Relaxed structures from a DFT study of these cases:
- N in place of one Ni atom 0.3 Å below the Ni/Si-terminated NiSi(111) surface; axes b < a < c
- N in place of one Ni atom 0.5 Å below the Ni/Si-terminated NiSi(111) surface; axes b < a < c
- N in place of one Ni atom 1.7 Å below the Ni/Si-terminated NiSi(111) surface; axes b < a < c
- N in place of one Ni atom 4.0 Å below the Ni/Si-terminated NiSi(111) surface; axes b < a < c

They can include metastable forms, forms that only their symmetry keeps from distorting, and reference structures, such as a clean host or a free molecule. Many lattices were held, and may come from another functional. Learned potentials proposed many of the starting structures, and made any amorphous part.

A slab (1 N, 35 Ni and 40 Si atoms), relaxed in rev-vdW-DF2 with the first 26 atoms held:
76
Lattice="10.154 0 0 -0.47 7.5943 0 0 0 24.3" pbc="T T F"
Si 8.977 0.833 5.5
Si 3.665 4.63 5.5
Ni 1.128 0.699 5.714
Ni 5.97 4.496 5.714
Si 5.958 2.223 5.849
Si 0.646 6.02 5.849
Si 3.379 1.497 5.925
Si 8.221 5.294 5.925
Ni 8.209 3.022 6.06
Ni 2.897 6.819 6.06
Si 0.36 2.887 6.274
Si 5.202 6.684 6.274
Ni 7.278 0.711 7.01
Ni 1.966 4.508 7.01
Ni 4.285 3.147 7.279
Ni 9.127 6.944 7.279
Si 1.049 0.97 8.015
Si 5.891 4.768 8.015
Ni 3.354 0.836 8.229
Ni 8.196 4.633 8.229
Si 5.605 1.635 8.44
Si 8.184 2.361 8.365
Si 0.293 5.432 8.44
Si 2.872 6.158 8.365
Ni 0.281 3.159 8.575
Ni 5.123 6.956 8.575
Si 2.588 3.026 8.775
Si 7.427 6.823 8.778
Ni 9.496 0.848 9.553
Ni 4.196 4.658 9.567
Ni 6.499 3.285 9.795
Ni 1.191 7.091 9.804
Si 3.251 1.133 10.528
Si 8.109 4.937 10.503
Ni 5.562 1.014 10.761
Ni 0.269 4.802 10.766
Si 0.236 2.523 10.865
Si 5.056 6.357 10.866
Si 7.801 1.764 10.996
Si 2.504 5.586 10.985
Ni 2.474 3.303 11.097
Ni 7.338 7.104 11.112
Si 4.782 3.153 11.317
Si 9.646 6.961 11.303
Ni 6.355 4.822 11.937
Ni 1.548 1.022 12.031
Ni 8.709 3.462 12.242
Ni 3.394 7.276 12.333
Si 5.435 1.325 13.115
Si 0.069 5.089 13.118
Ni 2.398 4.931 13.274
Ni 7.76 1.156 13.393
Si 10.009 1.913 13.406
Si 2.403 2.659 13.449
Si 4.637 5.643 13.383
Si 7.177 6.436 13.413
Ni 4.643 3.419 13.632
Ni 9.43 7.231 13.56
Si 6.951 3.423 13.667
Si 1.637 7.143 13.791
Ni 8.436 4.976 14.735
Ni 5.341 7.334 14.688
Ni 3.744 1.296 14.835
Ni 0.526 3.602 14.853
Ni 9.704 1.263 15.618
Ni 4.455 5.038 15.65
Si 2.053 5.162 15.652
Si 8.299 3.038 15.832
Si 7.472 0.733 15.907
Si 1.794 2.114 15.898
Si 5.161 2.887 15.891
Si 6.591 5.754 15.933
Si 9.507 6.591 15.889
Ni 1.382 7.471 15.994
Si 3.603 7.047 16.232
N 6.767 2.316 16.471

A slab (1 N, 35 Ni and 40 Si atoms), relaxed in rev-vdW-DF2 with the first 26 atoms held:
76
Lattice="10.154 0 0 -0.47 7.5943 0 0 0 24.3" pbc="T T F"
Si 8.977 0.833 5.5
Si 3.665 4.63 5.5
Ni 1.128 0.699 5.714
Ni 5.97 4.496 5.714
Si 5.958 2.223 5.849
Si 0.646 6.02 5.849
Si 3.379 1.497 5.925
Si 8.221 5.294 5.925
Ni 8.209 3.022 6.06
Ni 2.897 6.819 6.06
Si 0.36 2.887 6.274
Si 5.202 6.684 6.274
Ni 7.278 0.711 7.01
Ni 1.966 4.508 7.01
Ni 4.285 3.147 7.279
Ni 9.127 6.944 7.279
Si 1.049 0.97 8.015
Si 5.891 4.768 8.015
Ni 3.354 0.836 8.229
Ni 8.196 4.633 8.229
Si 5.605 1.635 8.44
Si 8.184 2.361 8.365
Si 0.293 5.432 8.44
Si 2.872 6.158 8.365
Ni 0.281 3.159 8.575
Ni 5.123 6.956 8.575
Si 2.585 3.023 8.768
Si 7.428 6.818 8.778
Ni 4.193 4.652 9.549
Ni 9.505 0.852 9.559
Ni 6.498 3.296 9.795
Ni 1.176 7.095 9.802
Si 3.243 1.142 10.512
Si 8.094 4.927 10.53
Ni 5.562 1.004 10.738
Ni 0.258 4.806 10.766
Si 0.214 2.529 10.905
Si 2.506 5.582 10.934
Si 5.061 6.329 10.883
Si 7.808 1.769 10.958
Ni 2.474 3.306 11.078
Ni 7.315 7.091 11.096
Si 4.793 3.179 11.307
Si 9.632 6.982 11.348
Ni 1.542 1.02 12.024
Ni 6.374 4.826 12.028
Ni 8.691 3.441 12.277
Ni 3.379 7.268 12.265
Si 5.452 1.286 13.056
Si 0.107 5.109 13.089
Ni 7.742 1.157 13.246
Ni 2.414 4.94 13.203
Si 2.396 2.676 13.408
Si 7.269 6.483 13.433
Si 10.02 1.932 13.491
Si 4.663 5.753 13.48
Ni 4.665 3.481 13.587
Ni 9.513 7.275 13.691
Si 6.965 3.327 13.755
Si 1.684 7.125 13.773
Ni 3.744 1.205 14.542
Ni 8.54 4.888 14.528
Ni 5.541 7.431 14.84
Ni 0.754 3.604 14.862
Si 2.266 5.22 15.593
Ni 4.634 5.248 15.735
Si 7.031 1.528 15.841
Ni 6.714 3.764 15.939
Ni 1.33 7.468 15.936
Si 2.096 2.12 16.005
Si 4.493 3.03 15.969
Si 9.056 3.154 16.039
Si 7.047 6.049 15.952
Si 9.145 7.556 16.045
Si 3.61 7.214 16.249
N 8.715 1.473 16.437

A slab (1 N, 35 Ni and 40 Si atoms), relaxed in rev-vdW-DF2 with the first 26 atoms held:
76
Lattice="10.154 0 0 -0.47 7.5943 0 0 0 24.3" pbc="T T F"
Si 8.977 0.833 5.5
Si 3.665 4.63 5.5
Ni 1.128 0.699 5.714
Ni 5.97 4.496 5.714
Si 5.958 2.223 5.849
Si 0.646 6.02 5.849
Si 3.379 1.497 5.925
Si 8.221 5.294 5.925
Ni 8.209 3.022 6.06
Ni 2.897 6.819 6.06
Si 0.36 2.887 6.274
Si 5.202 6.684 6.274
Ni 7.278 0.711 7.01
Ni 1.966 4.508 7.01
Ni 4.285 3.147 7.279
Ni 9.127 6.944 7.279
Si 1.049 0.97 8.015
Si 5.891 4.768 8.015
Ni 3.354 0.836 8.229
Ni 8.196 4.633 8.229
Si 5.605 1.635 8.44
Si 8.184 2.361 8.365
Si 0.293 5.432 8.44
Si 2.872 6.158 8.365
Ni 0.281 3.159 8.575
Ni 5.123 6.956 8.575
Si 2.583 3.02 8.77
Si 7.427 6.821 8.773
Ni 4.189 4.642 9.536
Ni 9.504 0.852 9.554
Ni 6.481 3.292 9.806
Ni 1.187 7.092 9.806
Si 3.246 1.147 10.52
Si 8.068 4.942 10.521
Ni 0.232 4.796 10.727
Ni 5.561 1.024 10.82
Si 7.807 1.777 10.937
Si 0.208 2.525 10.897
Si 2.49 5.551 10.937
Si 5.054 6.329 10.876
Ni 2.448 3.297 11.083
Ni 7.301 7.099 11.091
Si 4.771 3.193 11.317
Si 9.633 6.966 11.322
Ni 1.54 1.029 12.049
Ni 6.359 4.825 12.039
Ni 3.363 7.253 12.223
Ni 8.674 3.464 12.251
Si 0.166 5.021 13.072
Ni 7.657 1.159 13.199
Si 5.243 1.297 13.234
Ni 2.478 4.936 13.257
Si 2.539 2.635 13.411
Si 7.253 6.487 13.406
Si 9.933 1.948 13.483
Si 4.682 5.796 13.487
Ni 4.684 3.521 13.6
Ni 9.513 7.247 13.604
Si 1.672 7.095 13.706
Si 6.986 3.34 13.777
Ni 8.583 4.967 14.525
Ni 5.59 7.451 14.848
Ni 0.824 3.571 14.887
Si 7.544 1.462 15.602
Ni 9.915 1.369 15.714
Si 2.278 5.175 15.729
Si 4.035 0.162 15.844
Si 2.045 1.878 15.781
Ni 4.574 5.371 15.82
Ni 1.276 7.24 15.85
Si 4.728 3.175 15.971
Ni 6.863 3.697 15.99
Si 6.934 5.967 15.982
Si 9.221 6.745 16.014
Si 9.106 3.412 16.26
N 3.708 1.849 16.452

A slab (1 N, 35 Ni and 40 Si atoms), relaxed in rev-vdW-DF2 with the first 26 atoms held:
76
Lattice="10.154 0 0 -0.47 7.5943 0 0 0 24.3" pbc="T T F"
Si 8.977 0.833 5.5
Si 3.665 4.63 5.5
Ni 1.128 0.699 5.714
Ni 5.97 4.496 5.714
Si 5.958 2.223 5.849
Si 0.646 6.02 5.849
Si 3.379 1.497 5.925
Si 8.221 5.294 5.925
Ni 8.209 3.022 6.06
Ni 2.897 6.819 6.06
Si 0.36 2.887 6.274
Si 5.202 6.684 6.274
Ni 7.278 0.711 7.01
Ni 1.966 4.508 7.01
Ni 4.285 3.147 7.279
Ni 9.127 6.944 7.279
Si 1.049 0.97 8.015
Si 5.891 4.768 8.015
Ni 3.354 0.836 8.229
Ni 8.196 4.633 8.229
Si 5.605 1.635 8.44
Si 8.184 2.361 8.365
Si 0.293 5.432 8.44
Si 2.872 6.158 8.365
Ni 0.281 3.159 8.575
Ni 5.123 6.956 8.575
Si 2.591 3.025 8.778
Si 7.433 6.805 8.778
Ni 9.491 0.886 9.621
Ni 4.202 4.645 9.566
Ni 6.539 3.268 9.83
Ni 1.157 7.087 9.828
Si 3.226 1.135 10.526
Si 8.089 4.883 10.542
Ni 5.579 1.01 10.757
Si 0.34 2.55 10.794
Ni 0.229 4.784 10.791
Si 4.997 6.367 10.868
Si 7.829 1.787 11.046
Si 2.485 5.564 10.961
Ni 2.503 3.306 11.109
Ni 7.297 7.077 11.07
Si 4.798 3.126 11.321
Si 9.593 6.923 11.345
Ni 6.265 4.82 11.915
Ni 1.465 1.034 12.058
Ni 3.314 7.261 12.271
N 8.367 2.452 12.672
Si 5.436 1.19 13.09
Si 0.132 5.021 13.119
Ni 2.477 4.896 13.276
Ni 7.65 0.777 13.364
Si 2.465 2.644 13.415
Si 4.663 5.708 13.419
Si 7.315 6.202 13.378
Si 9.92 1.909 13.473
Ni 4.824 3.387 13.607
Si 7.248 3.555 13.555
Ni 9.511 7.199 13.625
Si 1.654 7.06 13.809
Ni 3.723 1.102 14.542
Ni 0.712 3.54 14.817
Ni 8.646 4.988 14.785
Ni 5.544 7.293 14.865
Si 7.559 1.263 15.641
Ni 4.58 5.076 15.629
Ni 9.935 1.324 15.697
Si 2.194 5.132 15.658
Ni 6.69 3.477 15.758
Si 4.487 2.85 15.911
Si 2.067 2.068 15.988
Si 6.817 5.795 15.996
Si 9.404 6.736 16.03
Ni 1.427 7.388 16.01
Si 8.935 3.25 16.267
Si 3.669 7.079 16.258
